Relaxed structures from a DFT study of SiH2I2 adsorbed on fluorinated wurtzite ZnO(10-10), with 11.9 F per nm²

They can include metastable forms and reference structures, such as a clean host or a free molecule. Learned potentials proposed many of the starting structures, and made any amorphous part.

A slab (F32H2I2O48SiZn64), relaxed in r2SCAN+rVV10 with the first 72 atoms held:
149
Lattice="12.9027 0 0 0 10.3924 0 0 0 34" pbc="T T F"
F 0.228 5.084 5
F 6.679 5.086 5.002
F 0.231 10.291 5
F 6.679 10.28 5.001
F 3.348 4.795 5.56
F 9.8 4.792 5.567
F 3.35 9.99 5.565
F 9.803 9.985 5.575
Zn 5.143 0.086 6.165
Zn 11.598 0.092 6.163
Zn 5.142 5.278 6.165
Zn 11.596 5.282 6.166
Zn 1.609 5.006 6.352
Zn 8.059 5.004 6.354
Zn 1.609 10.204 6.354
Zn 8.057 10.197 6.355
O 4.894 1.881 6.752
O 11.345 1.885 6.753
O 4.891 7.072 6.755
O 11.343 7.074 6.755
F 1.657 1.815 6.924
F 8.106 1.809 6.923
F 1.655 7.01 6.924
F 8.105 7.008 6.924
Zn 6.365 2.623 7.646
Zn 12.816 2.628 7.646
O 0.067 4.546 7.565
O 6.515 4.541 7.564
Zn 6.362 7.818 7.645
Zn 12.815 7.821 7.645
O 0.065 9.74 7.562
O 6.511 9.736 7.564
Zn 3.394 2.386 7.68
Zn 9.843 2.387 7.68
Zn 3.392 7.582 7.68
Zn 9.842 7.583 7.68
F 2.96 4.326 7.984
F 9.396 4.321 7.989
F 2.952 9.521 7.987
F 9.393 9.515 7.994
Zn 0.012 5.168 9.414
Zn 6.463 5.165 9.413
Zn 0.011 10.362 9.412
Zn 6.462 10.361 9.413
O 0.015 1.943 9.505
O 6.466 1.941 9.506
O 0.015 7.141 9.506
O 6.466 7.138 9.506
O 3.229 1.921 9.574
O 9.68 1.92 9.573
O 3.228 7.118 9.574
O 9.68 7.115 9.574
Zn 3.212 5.186 9.766
Zn 9.664 5.185 9.766
Zn 3.213 10.382 9.767
Zn 9.664 10.382 9.767
Zn 1.595 2.583 10.441
Zn 4.875 2.57 10.447
Zn 8.046 2.583 10.441
Zn 11.327 2.569 10.447
Zn 1.595 7.781 10.441
Zn 4.876 7.765 10.447
Zn 8.047 7.78 10.441
Zn 11.326 7.766 10.447
O 1.552 4.545 10.519
O 4.884 4.542 10.481
O 8.002 4.544 10.52
O 11.336 4.541 10.481
O 1.551 9.742 10.519
O 4.884 9.737 10.481
O 8.002 9.741 10.52
O 11.336 9.738 10.481
O 1.549 1.964 12.316
O 4.889 1.961 12.346
O 8.002 1.966 12.31
O 11.348 1.956 12.349
Zn 4.9 5.174 12.348
Zn 11.364 5.174 12.348
O 4.895 7.15 12.342
O 11.348 7.149 12.345
O 1.544 7.153 12.309
O 8.002 7.162 12.309
Zn 4.906 10.379 12.342
Zn 11.352 10.372 12.345
Zn 1.569 0 12.374
Zn 8.009 0.003 12.372
Zn 1.57 5.189 12.381
Zn 8.025 5.199 12.371
Zn 9.67 2.606 13.047
Zn 3.212 7.798 13.036
Zn 9.672 7.797 13.048
Zn 3.212 2.597 13.069
O 3.238 4.536 13.22
O 9.688 4.543 13.207
O 3.241 9.736 13.195
O 9.674 9.736 13.191
O 0.011 4.539 13.341
O 6.465 4.553 13.329
O 0.007 9.746 13.32
O 6.455 9.759 13.348
Zn 0.018 2.57 13.444
Zn 6.467 2.583 13.419
Zn 0.017 7.777 13.438
Zn 6.467 7.788 13.414
F 2.95 1.724 14.847
F 9.409 1.749 14.833
F 9.407 6.947 14.831
F 2.968 6.951 14.817
Zn 3.405 5.01 15.114
Zn 9.853 5.005 15.1
Zn 3.398 10.171 15.092
Zn 9.822 10.19 15.084
Zn 6.339 0.041 15.209
Zn 12.811 0.038 15.179
Zn 12.814 5.22 15.199
Zn 6.384 5.263 15.168
O 0.074 1.949 15.306
O 6.518 1.96 15.269
O 0.067 7.135 15.28
O 6.527 7.179 15.267
F 1.651 9.542 15.77
F 1.674 4.425 15.873
F 8.12 4.425 15.873
F 8.105 9.645 15.907
O 11.32 9.634 15.979
O 4.905 4.547 16.065
O 11.322 4.485 16.066
O 4.861 9.683 16.091
Zn 1.622 2.43 16.507
Zn 8.076 2.429 16.453
Zn 1.618 7.602 16.475
Zn 8.061 7.637 16.476
Zn 5.184 2.759 16.645
Zn 11.597 2.705 16.687
Zn 5.132 7.879 16.656
Zn 11.586 7.888 16.671
F 3.358 7.316 17.247
F 9.801 2.197 17.27
F 3.393 2.323 17.252
F 9.79 7.391 17.268
F 6.71 2.547 17.823
F 0.246 2.668 17.845
F 0.227 7.669 17.838
F 6.674 7.735 17.826
I 2.334 10.287 19.057
I 11.2 10.292 19.376
Si 0.401 9.579 20.385
H 0.413 8.113 20.52
H 0.522 10.263 21.687

A slab (F32H2I2O48SiZn64), relaxed in r2SCAN+rVV10 with the first 72 atoms held:
149
Lattice="12.9027 0 0 0 10.3924 0 0 0 34" pbc="T T F"
F 0.228 5.084 5
F 6.679 5.086 5.002
F 0.231 10.291 5
F 6.679 10.28 5.001
F 3.348 4.795 5.56
F 9.8 4.792 5.567
F 3.35 9.99 5.565
F 9.803 9.985 5.575
Zn 5.143 0.086 6.165
Zn 11.598 0.092 6.163
Zn 5.142 5.278 6.165
Zn 11.596 5.282 6.166
Zn 1.609 5.006 6.352
Zn 8.059 5.004 6.354
Zn 1.609 10.204 6.354
Zn 8.057 10.197 6.355
O 4.894 1.881 6.752
O 11.345 1.885 6.753
O 4.891 7.072 6.755
O 11.343 7.074 6.755
F 1.657 1.815 6.924
F 8.106 1.809 6.923
F 1.655 7.01 6.924
F 8.105 7.008 6.924
Zn 6.365 2.623 7.646
Zn 12.816 2.628 7.646
O 0.067 4.546 7.565
O 6.515 4.541 7.564
Zn 6.362 7.818 7.645
Zn 12.815 7.821 7.645
O 0.065 9.74 7.562
O 6.511 9.736 7.564
Zn 3.394 2.386 7.68
Zn 9.843 2.387 7.68
Zn 3.392 7.582 7.68
Zn 9.842 7.583 7.68
F 2.96 4.326 7.984
F 9.396 4.321 7.989
F 2.952 9.521 7.987
F 9.393 9.515 7.994
Zn 0.012 5.168 9.414
Zn 6.463 5.165 9.413
Zn 0.011 10.362 9.412
Zn 6.462 10.361 9.413
O 0.015 1.943 9.505
O 6.466 1.941 9.506
O 0.015 7.141 9.506
O 6.466 7.138 9.506
O 3.229 1.921 9.574
O 9.68 1.92 9.573
O 3.228 7.118 9.574
O 9.68 7.115 9.574
Zn 3.212 5.186 9.766
Zn 9.664 5.185 9.766
Zn 3.213 10.382 9.767
Zn 9.664 10.382 9.767
Zn 1.595 2.583 10.441
Zn 4.875 2.57 10.447
Zn 8.046 2.583 10.441
Zn 11.327 2.569 10.447
Zn 1.595 7.781 10.441
Zn 4.876 7.765 10.447
Zn 8.047 7.78 10.441
Zn 11.326 7.766 10.447
O 1.552 4.545 10.519
O 4.884 4.542 10.481
O 8.002 4.544 10.52
O 11.336 4.541 10.481
O 1.551 9.742 10.519
O 4.884 9.737 10.481
O 8.002 9.741 10.52
O 11.336 9.738 10.481
O 1.552 1.967 12.31
O 4.894 1.954 12.344
O 7.995 1.956 12.304
O 11.349 1.954 12.341
Zn 4.903 5.174 12.348
Zn 11.361 5.184 12.342
O 1.549 7.161 12.31
O 7.999 7.162 12.32
O 11.341 7.157 12.347
Zn 4.911 10.37 12.347
Zn 11.354 10.37 12.347
Zn 1.568 0.005 12.369
Zn 1.565 5.198 12.375
Zn 8.018 5.198 12.372
O 4.896 7.15 12.35
Zn 8.021 10.383 12.382
Zn 3.22 2.604 13.049
Zn 9.664 2.608 13.021
Zn 3.217 7.8 13.048
Zn 9.664 7.792 13.071
O 3.229 4.542 13.203
O 9.692 4.544 13.193
O 3.232 9.739 13.198
O 9.692 9.73 13.212
O 0.006 4.56 13.345
O 6.461 4.551 13.33
O 0.013 9.749 13.331
O 6.46 9.731 13.336
Zn 0.017 2.589 13.419
Zn 6.468 2.579 13.431
Zn 0.015 7.779 13.424
Zn 6.464 7.763 13.45
F 2.955 1.759 14.836
F 9.404 1.751 14.792
F 2.961 6.946 14.835
F 9.407 6.925 14.86
Zn 3.389 4.997 15.097
Zn 9.853 4.971 15.089
Zn 3.385 10.206 15.087
Zn 9.87 10.216 15.104
Zn 6.352 0.022 15.192
Zn 12.833 0.061 15.175
Zn 6.375 5.227 15.193
Zn 12.798 5.235 15.206
O 6.513 1.935 15.269
O 0.083 1.976 15.27
O 6.515 7.144 15.318
O 0.063 7.154 15.273
F 8.121 4.326 15.795
F 8.132 9.635 15.843
F 1.661 4.447 15.899
F 1.663 9.62 15.877
O 4.88 4.459 16.016
O 4.854 9.691 16.049
O 11.318 4.48 16.081
O 11.355 9.722 16.06
Zn 1.621 2.445 16.477
Zn 8.082 2.363 16.456
Zn 1.616 7.624 16.461
Zn 8.075 7.653 16.484
Zn 5.154 2.695 16.669
Zn 11.597 2.685 16.66
Zn 5.125 7.916 16.682
Zn 11.619 7.938 16.659
F 9.832 2.061 17.206
F 3.353 2.228 17.275
F 3.341 7.406 17.273
F 9.829 7.514 17.29
H 7.926 5.829 17.699
F 0.235 2.539 17.829
F 6.709 2.505 17.816
F 0.248 7.741 17.828
F 6.701 8.078 17.814
Si 7.707 5.788 19.174
I 5.331 5.354 19.502
H 8.091 7.04 19.839
I 9.151 4.005 19.976

A slab (F32H2I2O48SiZn64), relaxed in r2SCAN+rVV10 with the first 72 atoms held:
149
Lattice="12.9027 0 0 0 10.3924 0 0 0 34" pbc="T T F"
F 0.228 5.084 5
F 6.679 5.086 5.002
F 0.231 10.291 5
F 6.679 10.28 5.001
F 3.348 4.795 5.56
F 9.8 4.792 5.567
F 3.35 9.99 5.565
F 9.803 9.985 5.575
Zn 5.143 0.086 6.165
Zn 11.598 0.092 6.163
Zn 5.142 5.278 6.165
Zn 11.596 5.282 6.166
Zn 1.609 5.006 6.352
Zn 8.059 5.004 6.354
Zn 1.609 10.204 6.354
Zn 8.057 10.197 6.355
O 4.894 1.881 6.752
O 11.345 1.885 6.753
O 4.891 7.072 6.755
O 11.343 7.074 6.755
F 1.657 1.815 6.924
F 8.106 1.809 6.923
F 1.655 7.01 6.924
F 8.105 7.008 6.924
Zn 6.365 2.623 7.646
Zn 12.816 2.628 7.646
O 0.067 4.546 7.565
O 6.515 4.541 7.564
Zn 6.362 7.818 7.645
Zn 12.815 7.821 7.645
O 0.065 9.74 7.562
O 6.511 9.736 7.564
Zn 3.394 2.386 7.68
Zn 9.843 2.387 7.68
Zn 3.392 7.582 7.68
Zn 9.842 7.583 7.68
F 2.96 4.326 7.984
F 9.396 4.321 7.989
F 2.952 9.521 7.987
F 9.393 9.515 7.994
Zn 0.012 5.168 9.414
Zn 6.463 5.165 9.413
Zn 0.011 10.362 9.412
Zn 6.462 10.361 9.413
O 0.015 1.943 9.505
O 6.466 1.941 9.506
O 0.015 7.141 9.506
O 6.466 7.138 9.506
O 3.229 1.921 9.574
O 9.68 1.92 9.573
O 3.228 7.118 9.574
O 9.68 7.115 9.574
Zn 3.212 5.186 9.766
Zn 9.664 5.185 9.766
Zn 3.213 10.382 9.767
Zn 9.664 10.382 9.767
Zn 1.595 2.583 10.441
Zn 4.875 2.57 10.447
Zn 8.046 2.583 10.441
Zn 11.327 2.569 10.447
Zn 1.595 7.781 10.441
Zn 4.876 7.765 10.447
Zn 8.047 7.78 10.441
Zn 11.326 7.766 10.447
O 1.552 4.545 10.519
O 4.884 4.542 10.481
O 8.002 4.544 10.52
O 11.336 4.541 10.481
O 1.551 9.742 10.519
O 4.884 9.737 10.481
O 8.002 9.741 10.52
O 11.336 9.738 10.481
O 1.541 1.957 12.313
O 4.892 1.959 12.348
O 8.008 1.967 12.312
O 11.351 1.961 12.349
Zn 4.893 5.173 12.348
O 1.544 7.149 12.308
O 4.887 7.15 12.346
O 11.347 7.144 12.337
O 8.004 7.167 12.309
Zn 4.906 10.376 12.342
Zn 11.359 10.381 12.344
Zn 8.026 0.005 12.374
Zn 1.565 5.183 12.383
Zn 8.017 5.204 12.366
Zn 11.366 5.168 12.35
Zn 1.566 10.385 12.379
Zn 3.206 7.793 13.05
Zn 9.675 7.808 13.034
Zn 3.208 2.583 13.063
Zn 9.674 2.608 13.051
O 3.234 4.522 13.212
O 9.68 4.547 13.193
O 3.242 9.729 13.195
O 9.69 9.744 13.212
O 0.01 4.535 13.349
O 6.46 4.562 13.329
O 0.002 9.742 13.333
O 6.463 9.76 13.334
Zn 6.47 2.593 13.415
Zn 0.012 7.771 13.426
Zn 6.465 7.792 13.406
Zn 0.021 2.563 13.458
F 2.911 1.714 14.837
F 9.456 1.753 14.841
F 2.912 6.899 14.817
F 9.45 6.979 14.827
Zn 3.392 4.955 15.114
Zn 9.824 5.026 15.078
Zn 3.402 10.185 15.094
Zn 9.864 10.188 15.107
Zn 6.366 0.067 15.183
Zn 12.806 5.227 15.21
Zn 6.369 5.263 15.174
Zn 12.826 10.386 15.208
O 0.054 1.916 15.313
O 6.539 1.982 15.267
O 0.037 7.151 15.279
O 6.53 7.18 15.258
F 1.674 9.466 15.737
F 1.653 4.396 15.863
F 8.11 4.438 15.879
F 8.119 9.655 15.882
O 11.293 4.488 16.028
O 4.899 4.53 16.066
O 11.331 9.646 16.077
O 4.887 9.727 16.068
Zn 1.648 7.535 16.441
Zn 1.584 2.402 16.543
Zn 8.079 2.437 16.466
Zn 8.039 7.652 16.462
Zn 11.548 2.704 16.616
Zn 5.167 7.931 16.641
Zn 5.179 2.744 16.657
Zn 11.534 7.848 16.66
F 3.38 2.321 17.232
F 3.426 7.38 17.227
F 9.793 2.185 17.285
F 9.725 7.391 17.277
F 6.705 2.547 17.829
F 0.154 2.736 17.837
F 6.679 7.777 17.834
F 1.528 0.475 17.999
I 0.22 7.19 18.61
Si 1.21 0.587 19.588
H 12.65 0.62 19.737
H 1.847 9.801 20.196
I 2.237 2.567 20.523

A slab (F32H2I2O48SiZn64), relaxed in r2SCAN+rVV10 with the first 72 atoms held:
149
Lattice="12.9027 0 0 0 10.3924 0 0 0 34" pbc="T T F"
F 0.228 5.084 5
F 6.679 5.086 5.002
F 0.231 10.291 5
F 6.679 10.28 5.001
F 3.348 4.795 5.56
F 9.8 4.792 5.567
F 3.35 9.99 5.565
F 9.803 9.985 5.575
Zn 5.143 0.086 6.165
Zn 11.598 0.092 6.163
Zn 5.142 5.278 6.165
Zn 11.596 5.282 6.166
Zn 1.609 5.006 6.352
Zn 8.059 5.004 6.354
Zn 1.609 10.204 6.354
Zn 8.057 10.197 6.355
O 4.894 1.881 6.752
O 11.345 1.885 6.753
O 4.891 7.072 6.755
O 11.343 7.074 6.755
F 1.657 1.815 6.924
F 8.106 1.809 6.923
F 1.655 7.01 6.924
F 8.105 7.008 6.924
Zn 6.365 2.623 7.646
Zn 12.816 2.628 7.646
O 0.067 4.546 7.565
O 6.515 4.541 7.564
Zn 6.362 7.818 7.645
Zn 12.815 7.821 7.645
O 0.065 9.74 7.562
O 6.511 9.736 7.564
Zn 3.394 2.386 7.68
Zn 9.843 2.387 7.68
Zn 3.392 7.582 7.68
Zn 9.842 7.583 7.68
F 2.96 4.326 7.984
F 9.396 4.321 7.989
F 2.952 9.521 7.987
F 9.393 9.515 7.994
Zn 0.012 5.168 9.414
Zn 6.463 5.165 9.413
Zn 0.011 10.362 9.412
Zn 6.462 10.361 9.413
O 0.015 1.943 9.505
O 6.466 1.941 9.506
O 0.015 7.141 9.506
O 6.466 7.138 9.506
O 3.229 1.921 9.574
O 9.68 1.92 9.573
O 3.228 7.118 9.574
O 9.68 7.115 9.574
Zn 3.212 5.186 9.766
Zn 9.664 5.185 9.766
Zn 3.213 10.382 9.767
Zn 9.664 10.382 9.767
Zn 1.595 2.583 10.441
Zn 4.875 2.57 10.447
Zn 8.046 2.583 10.441
Zn 11.327 2.569 10.447
Zn 1.595 7.781 10.441
Zn 4.876 7.765 10.447
Zn 8.047 7.78 10.441
Zn 11.326 7.766 10.447
O 1.552 4.545 10.519
O 4.884 4.542 10.481
O 8.002 4.544 10.52
O 11.336 4.541 10.481
O 1.551 9.742 10.519
O 4.884 9.737 10.481
O 8.002 9.741 10.52
O 11.336 9.738 10.481
O 4.896 1.945 12.344
O 1.547 1.953 12.315
O 8.009 1.974 12.314
O 11.348 1.957 12.339
Zn 4.902 5.189 12.34
Zn 11.362 5.185 12.338
O 1.561 7.162 12.322
O 7.999 7.164 12.311
O 11.35 7.158 12.346
Zn 11.361 10.376 12.344
Zn 8.017 0.012 12.363
Zn 1.574 5.196 12.378
Zn 8.007 5.203 12.368
O 4.884 7.163 12.355
Zn 1.57 10.378 12.381
Zn 4.889 10.357 12.357
Zn 9.677 2.624 13.034
Zn 9.668 7.816 13.027
Zn 3.216 2.585 13.054
Zn 3.215 7.806 13.107
O 3.244 4.527 13.186
O 9.683 4.561 13.187
O 3.227 9.747 13.239
O 9.682 9.753 13.193
O 0.005 4.547 13.327
O 6.454 4.546 13.329
O 0.003 9.73 13.33
O 6.47 9.754 13.32
Zn 0.018 2.577 13.426
Zn 6.464 2.578 13.418
Zn 0.023 7.761 13.442
Zn 6.463 7.788 13.43
F 9.484 1.791 14.838
F 9.454 7.006 14.834
F 2.982 1.803 14.871
F 2.949 6.879 14.866
Zn 3.405 4.928 15.086
Zn 9.846 5.055 15.064
Zn 9.825 10.202 15.082
Zn 6.363 0.05 15.175
Zn 12.792 0.005 15.187
Zn 6.367 5.225 15.182
Zn 12.816 5.206 15.194
Zn 3.361 10.243 15.155
O 12.894 1.929 15.275
O 6.569 1.959 15.277
O 0.055 7.125 15.302
O 6.546 7.132 15.267
F 1.654 4.271 15.717
F 8.135 4.442 15.848
F 1.633 9.562 15.829
O 4.894 9.598 15.941
F 8.111 9.625 15.886
O 11.295 4.517 16.049
O 11.292 9.682 16.047
O 4.889 4.476 16.07
Zn 8.126 2.445 16.436
Zn 1.454 2.41 16.532
Zn 1.599 7.578 16.51
Zn 8.061 7.628 16.48
Zn 11.484 2.701 16.591
Zn 5.141 7.859 16.636
Zn 11.545 7.887 16.609
Zn 5.263 2.727 16.696
F 9.792 2.128 17.304
F 9.787 7.377 17.284
F 3.349 7.489 17.3
F 0.049 2.715 17.843
F 6.834 2.7 17.837
F 6.67 7.728 17.824
F 0.172 7.942 17.825
I 3.363 1.603 18.04
F 1.356 5.607 17.968
H 12.152 5.855 19.288
Si 0.712 5.88 19.435
H 1.307 7.104 19.985
I 1.384 4.049 20.882

A slab (F32H2I2O48SiZn64), relaxed in r2SCAN+rVV10 with the first 72 atoms held:
149
Lattice="12.9027 0 0 0 10.3924 0 0 0 34" pbc="T T F"
F 0.228 5.084 5
F 6.679 5.086 5.002
F 0.231 10.291 5
F 6.679 10.28 5.001
F 3.348 4.795 5.56
F 9.8 4.792 5.567
F 3.35 9.99 5.565
F 9.803 9.985 5.575
Zn 5.143 0.086 6.165
Zn 11.598 0.092 6.163
Zn 5.142 5.278 6.165
Zn 11.596 5.282 6.166
Zn 1.609 5.006 6.352
Zn 8.059 5.004 6.354
Zn 1.609 10.204 6.354
Zn 8.057 10.197 6.355
O 4.894 1.881 6.752
O 11.345 1.885 6.753
O 4.891 7.072 6.755
O 11.343 7.074 6.755
F 1.657 1.815 6.924
F 8.106 1.809 6.923
F 1.655 7.01 6.924
F 8.105 7.008 6.924
Zn 6.365 2.623 7.646
Zn 12.816 2.628 7.646
O 0.067 4.546 7.565
O 6.515 4.541 7.564
Zn 6.362 7.818 7.645
Zn 12.815 7.821 7.645
O 0.065 9.74 7.562
O 6.511 9.736 7.564
Zn 3.394 2.386 7.68
Zn 9.843 2.387 7.68
Zn 3.392 7.582 7.68
Zn 9.842 7.583 7.68
F 2.96 4.326 7.984
F 9.396 4.321 7.989
F 2.952 9.521 7.987
F 9.393 9.515 7.994
Zn 0.012 5.168 9.414
Zn 6.463 5.165 9.413
Zn 0.011 10.362 9.412
Zn 6.462 10.361 9.413
O 0.015 1.943 9.505
O 6.466 1.941 9.506
O 0.015 7.141 9.506
O 6.466 7.138 9.506
O 3.229 1.921 9.574
O 9.68 1.92 9.573
O 3.228 7.118 9.574
O 9.68 7.115 9.574
Zn 3.212 5.186 9.766
Zn 9.664 5.185 9.766
Zn 3.213 10.382 9.767
Zn 9.664 10.382 9.767
Zn 1.595 2.583 10.441
Zn 4.875 2.57 10.447
Zn 8.046 2.583 10.441
Zn 11.327 2.569 10.447
Zn 1.595 7.781 10.441
Zn 4.876 7.765 10.447
Zn 8.047 7.78 10.441
Zn 11.326 7.766 10.447
O 1.552 4.545 10.519
O 4.884 4.542 10.481
O 8.002 4.544 10.52
O 11.336 4.541 10.481
O 1.551 9.742 10.519
O 4.884 9.737 10.481
O 8.002 9.741 10.52
O 11.336 9.738 10.481
O 1.56 1.971 12.315
O 7.996 1.965 12.313
O 11.349 1.958 12.34
Zn 11.368 5.185 12.337
O 1.55 7.157 12.316
O 8.004 7.157 12.318
O 11.35 7.157 12.339
Zn 4.895 10.375 12.347
Zn 11.367 10.377 12.338
Zn 1.569 0.008 12.371
Zn 8.006 0 12.371
O 4.885 1.96 12.351
Zn 1.569 5.192 12.374
Zn 4.901 5.169 12.356
Zn 8.016 5.193 12.377
O 4.897 7.147 12.352
Zn 9.667 2.617 13.026
Zn 9.671 7.801 13.042
Zn 3.218 2.627 13.078
Zn 3.219 7.783 13.061
O 3.227 4.565 13.23
O 9.7 4.553 13.186
O 3.226 9.725 13.198
O 9.689 9.741 13.168
O 0.008 4.547 13.335
O 6.461 4.563 13.341
O 0.013 9.748 13.338
O 6.451 9.718 13.316
Zn 0.018 2.576 13.425
Zn 6.461 2.597 13.428
Zn 6.47 7.749 13.446
Zn 0.016 7.777 13.422
F 2.943 1.72 14.837
F 9.457 1.773 14.819
F 9.494 6.97 14.849
F 2.974 7.013 14.892
Zn 9.862 10.215 15.046
Zn 9.878 4.997 15.078
Zn 3.373 5.059 15.138
Zn 3.357 10.152 15.09
Zn 12.796 0.029 15.195
Zn 6.369 5.224 15.236
Zn 12.808 5.218 15.19
Zn 6.366 10.386 15.167
O 0.059 1.943 15.271
O 6.533 1.905 15.258
O 0.011 7.143 15.272
O 6.557 7.142 15.321
F 8.145 4.33 15.727
F 8.144 9.622 15.785
F 1.649 4.386 15.857
F 1.634 9.586 15.906
O 4.869 4.373 15.952
O 4.855 9.702 16.045
O 11.329 4.486 16.079
O 11.3 9.685 16.05
Zn 8.082 2.397 16.42
Zn 1.614 2.406 16.467
Zn 1.451 7.622 16.542
Zn 8.101 7.633 16.491
Zn 5.122 2.608 16.585
Zn 11.477 7.879 16.616
Zn 11.587 2.69 16.656
Zn 5.256 7.974 16.713
F 3.349 2.168 17.272
F 9.794 2.202 17.27
F 9.777 7.299 17.323
F 0.232 2.523 17.821
F 6.691 2.604 17.783
F 6.836 8.261 17.795
F 7.085 5.491 17.879
F 0.034 7.787 17.865
I 3.372 6.887 18.09
H 5.49 4.283 19.377
Si 6.835 4.877 19.357
H 7.959 3.987 19.671
I 6.85 6.733 20.921
